Relaxed structures from a DFT study of these cases:
- the reaction N-H* + Si(nPr)(OMe)3 → N-Si(nPr)(OMe)2* + MeOH (Si(nPr)(OMe)3 = trimethoxy(propyl)silane) on amorphous Si3N4 with 4.3 NH2 and 4.3 NH per nm²
- trimethoxy(propyl)silane adsorbed on amorphous Si3N4 with 4.3 NH2 and 4.3 NH per nm²

They can include metastable forms and reference structures, such as a clean host or a free molecule. Learned potentials proposed many of the starting structures, and made any amorphous part.

A slab (C5H40N46O2Si32), relaxed in r2SCAN+rVV10 with the first 39 atoms held:
125
Lattice="10.7284 0 0 0.5929 10.8538 0 0 0 32.5" pbc="T T F"
H 2.188 4.547 6
H 5.754 2.33 6.18
H 10.494 4.26 6.169
H 3.997 7.335 6.398
H 6.981 8.052 6.418
H 3.483 2.948 6.589
H 6.258 10.457 6.727
H 5.228 4.858 6.786
Si 1.007 4.578 6.898
H 1.956 8.568 7.009
H 10.335 1.802 7.178
N 3.734 6.919 7.282
Si 5.192 1.868 7.478
N 3.711 2.662 7.536
N 8.811 6.255 7.483
H 2.967 10.382 7.474
N 5.474 0.144 7.553
H 8.732 0.884 7.606
H 11.187 8.916 7.608
N 0.959 6.191 7.706
Si 7.428 7.49 7.714
N 8.138 0.096 7.828
Si 4.791 5.75 7.882
Si 2.231 7.385 7.867
N 10.335 8.554 8.019
N 1.193 3.546 8.276
Si 10.277 6.88 8.401
N 3.258 10.443 8.433
Si 10.619 2.415 8.501
N 6.178 6.616 8.522
Si 6.696 0.455 8.708
N 6.376 2.136 8.84
Si 2.89 3.427 8.774
Si 9.291 9.658 8.783
Si 8.696 4.95 8.914
N 7.897 8.588 8.904
N 9.094 3.269 8.985
N 3.942 4.813 9.137
N 2.371 7.853 9.543
Si 2.252 0.798 9.61
N 0.533 1.139 9.562
Si 3.471 9.264 9.637
Si 7.492 3.032 9.843
N 9.792 5.972 9.792
N 7.275 4.748 9.897
N 3.074 2.263 9.995
N 4.975 8.643 9.986
Si 6.626 8.927 10.008
Si 6.41 6.203 10.218
N 7.102 10.53 10.342
N 9.649 10.513 10.306
Si 3.916 5.086 10.822
N 3.389 10.565 10.809
Si 10.525 0.259 10.899
Si 1.995 7.073 11.114
N 6.954 7.635 11.139
N 4.998 6.278 11.229
N 2.301 5.344 11.277
N 7.772 2.458 11.463
Si 10.048 5.745 11.454
Si 8.432 10.297 11.492
Si 3.639 2.441 11.622
N 4.633 3.782 11.613
Si 4.769 7.952 11.619
N 0.957 9.672 11.619
N 10.532 4.107 11.807
N 0.408 7.041 11.764
N 3.075 8.021 12.142
N 4.717 1.247 12.222
N 10.456 1.348 12.269
Si 9.426 2.781 12.266
N 8.965 8.823 12.33
Si 4.317 10.708 12.274
Si 1.462 4.26 12.397
Si 10.639 8.552 12.419
Si 6.426 1.75 12.529
H 5.02 4.057 12.508
N 8.746 6.03 12.532
N 2.209 2.685 12.58
Si 7.9 7.486 12.566
N 5.222 9.294 12.679
H 6.186 9.609 12.765
N 7.256 0.28 12.858
Si 2.132 9.355 12.854
Si 1.241 1.398 13.233
H 8.532 5.28 13.188
N 2.907 10.832 13.33
H 7.577 0.009 13.775
N 6.222 2.743 13.908
N 8.999 3.247 13.866
N 0.847 8.793 13.881
N 1.586 4.961 13.962
N 6.96 7.507 14
H 6.147 8.117 13.958
H 6.717 3.606 14.087
H 1.22 5.892 14.094
H 5.315 2.732 14.35
H 8.386 2.656 14.41
H 9.809 3.493 14.423
H 0.945 8.132 14.638
H 1.356 4.361 14.743
N 0.754 1.827 14.837
H 4.232 7.093 14.864
H 10.635 1.366 15.143
H 9.056 9.063 15.393
H 1.476 1.642 15.524
O 7.181 5.21 15.48
Si 7.115 6.85 15.563
C 4.304 6.85 15.93
H 4.316 5.756 15.977
H 2.158 6.903 16.253
O 8.529 7.263 16.294
H 7.337 3.405 16.422
C 8.984 8.602 16.384
C 5.614 7.399 16.519
H 2.967 8.459 16.504
H 5.581 8.497 16.53
C 7.631 4.443 16.587
C 3.064 7.378 16.639
H 8.718 4.503 16.684
H 9.98 8.595 16.83
H 8.324 9.207 17.016
H 7.18 4.785 17.525
H 5.705 7.096 17.569
H 3.108 7.181 17.714
